Relaxed structures: Im-3m Mo(110) on F-43m CdTe(110)

9 cells of Mo(110) on 2 of CdTe(110), with [1-1-1] along [1-1-2]; the film is strained by −2.3% and −2.3% in the plane and +1.6% along its normal. The learned potential PET-MAD placed the film on the substrate, for up to three pairs of terminations. DFT then relaxed up to 6 Å on each side of the interface, with the rest of the substrate held and the rest of the film rigid, and the same atoms of each slab alone.

The interface (Cd20Mo54Te20), relaxed in r2SCAN+rVV10:
94
Lattice="4.6152 6.5269 0 -4.6152 6.5269 0 0 0 48" pbc="T T F"
Te -0.002 5.041 6.654
Te -0.002 11.568 6.654
Cd -2.311 3.733 7.461
Cd 2.304 3.733 7.461
Cd -0.001 6.459 9.075
Cd -0.001 12.986 9.075
Te -2.31 8.105 9.203
Te 2.305 8.105 9.203
Cd -2.308 3.263 11.465
Cd 2.308 3.264 11.465
Te 0 4.895 11.465
Te 0 11.422 11.465
Cd 0 0 13.773
Cd 0 6.527 13.773
Te -2.308 8.159 13.773
Te 2.308 8.159 13.773
Cd -2.308 3.264 16.08
Cd 2.308 3.264 16.08
Te 0 4.895 16.08
Te 0 11.422 16.08
Cd 0 0 18.388
Cd 0 6.527 18.388
Te -2.308 8.159 18.388
Te 2.308 8.159 18.388
Cd -2.308 3.264 20.695
Cd 2.308 3.263 20.695
Te 0 4.895 20.695
Te 0 11.422 20.695
Cd 0 0 23.003
Cd 0 6.527 23.003
Te -2.308 8.159 23.003
Te 2.308 8.159 23.003
Cd 2.207 3.464 25.134
Te 0.104 11.263 25.134
Cd -2.162 3.111 25.408
Te -0.104 5.06 25.406
Cd 0.432 12.223 27.705
Cd -1.071 6.281 27.826
Te 2.688 7.986 27.843
Te -2.162 9.403 27.966
Mo 0.624 2.207 30.133
Mo 1.129 7.258 30.129
Mo 0.123 10.186 30.145
Mo -1.943 2.926 30.186
Mo 2.175 4.384 30.24
Mo -2.918 5.807 30.167
Mo 3.737 6.555 30.157
Mo -1.4 7.977 30.187
Mo -0.362 5.071 30.277
Mo 0.126 3.624 32.4
Mo -2.452 4.377 32.433
Mo 1.677 5.844 32.423
Mo -0.881 6.522 32.429
Mo -3.464 7.274 32.384
Mo 3.192 7.998 32.385
Mo 0.641 8.719 32.369
Mo -1.932 9.451 32.402
Mo -0.372 11.614 32.39
Mo 0.641 2.189 34.65
Mo -1.926 2.923 34.653
Mo 2.181 4.371 34.658
Mo -0.383 5.097 34.673
Mo -2.95 5.815 34.666
Mo 3.724 6.546 34.664
Mo 1.16 7.269 34.661
Mo -1.409 7.995 34.66
Mo 0.121 10.168 34.661
Mo 0.13 3.644 36.928
Mo -2.434 4.369 36.928
Mo 1.668 5.819 36.928
Mo -0.896 6.545 36.928
Mo -3.46 7.27 36.928
Mo 3.206 7.995 36.928
Mo 0.642 8.72 36.928
Mo -1.922 9.445 36.928
Mo -0.383 11.621 36.928
Mo 0.645 2.191 39.186
Mo -1.919 2.916 39.186
Mo 2.184 4.366 39.186
Mo -0.38 5.092 39.186
Mo -2.944 5.817 39.186
Mo 3.722 6.542 39.186
Mo 1.158 7.267 39.186
Mo -1.406 7.992 39.186
Mo 0.133 10.168 39.186
Mo 0.132 3.646 41.377
Mo -2.432 4.371 41.377
Mo 1.671 5.821 41.377
Mo -0.893 6.546 41.377
Mo -3.457 7.271 41.377
Mo 3.209 7.997 41.377
Mo 0.645 8.722 41.377
Mo -1.919 9.447 41.377
Mo -0.38 11.623 41.377

The strained slab of Im-3m Mo(110) alone (Mo54), relaxed in r2SCAN+rVV10:
54
Lattice="4.6152 6.5269 0 -4.6152 6.5269 0 0 0 25.6" pbc="T T F"
Mo 0.62 2.213 7.199
Mo -1.944 2.938 7.198
Mo 2.158 4.388 7.198
Mo -0.405 5.114 7.198
Mo -2.97 5.839 7.198
Mo 3.697 6.564 7.198
Mo 1.132 7.289 7.198
Mo -1.431 8.014 7.198
Mo 0.107 10.19 7.198
Mo 0.108 3.663 9.386
Mo -2.457 4.389 9.386
Mo 1.646 5.839 9.387
Mo -0.918 6.564 9.387
Mo -3.482 7.289 9.386
Mo 3.184 8.015 9.387
Mo 0.62 8.74 9.386
Mo -1.944 9.465 9.387
Mo -0.406 11.641 9.386
Mo 0.62 2.213 11.647
Mo -1.944 2.939 11.647
Mo 2.158 4.389 11.647
Mo -0.405 5.114 11.647
Mo -2.969 5.839 11.647
Mo 3.697 6.565 11.647
Mo 1.133 7.29 11.647
Mo -1.431 8.015 11.647
Mo 0.107 10.191 11.647
Mo 0.107 3.663 13.924
Mo -2.457 4.388 13.924
Mo 1.645 5.839 13.924
Mo -0.919 6.564 13.924
Mo -3.483 7.289 13.924
Mo 3.183 8.015 13.924
Mo 0.619 8.74 13.924
Mo -1.945 9.465 13.924
Mo -0.406 11.641 13.924
Mo 0.622 2.21 16.182
Mo -1.941 2.936 16.182
Mo 2.161 4.386 16.182
Mo -0.403 5.111 16.182
Mo -2.967 5.836 16.182
Mo 3.699 6.561 16.182
Mo 1.135 7.287 16.182
Mo -1.429 8.012 16.182
Mo 0.11 10.188 16.182
Mo 0.11 3.665 18.373
Mo -2.455 4.39 18.373
Mo 1.648 5.841 18.373
Mo -0.916 6.566 18.373
Mo -3.48 7.291 18.373
Mo 3.186 8.016 18.373
Mo 0.622 8.742 18.373
Mo -1.942 9.467 18.373
Mo -0.403 11.642 18.373
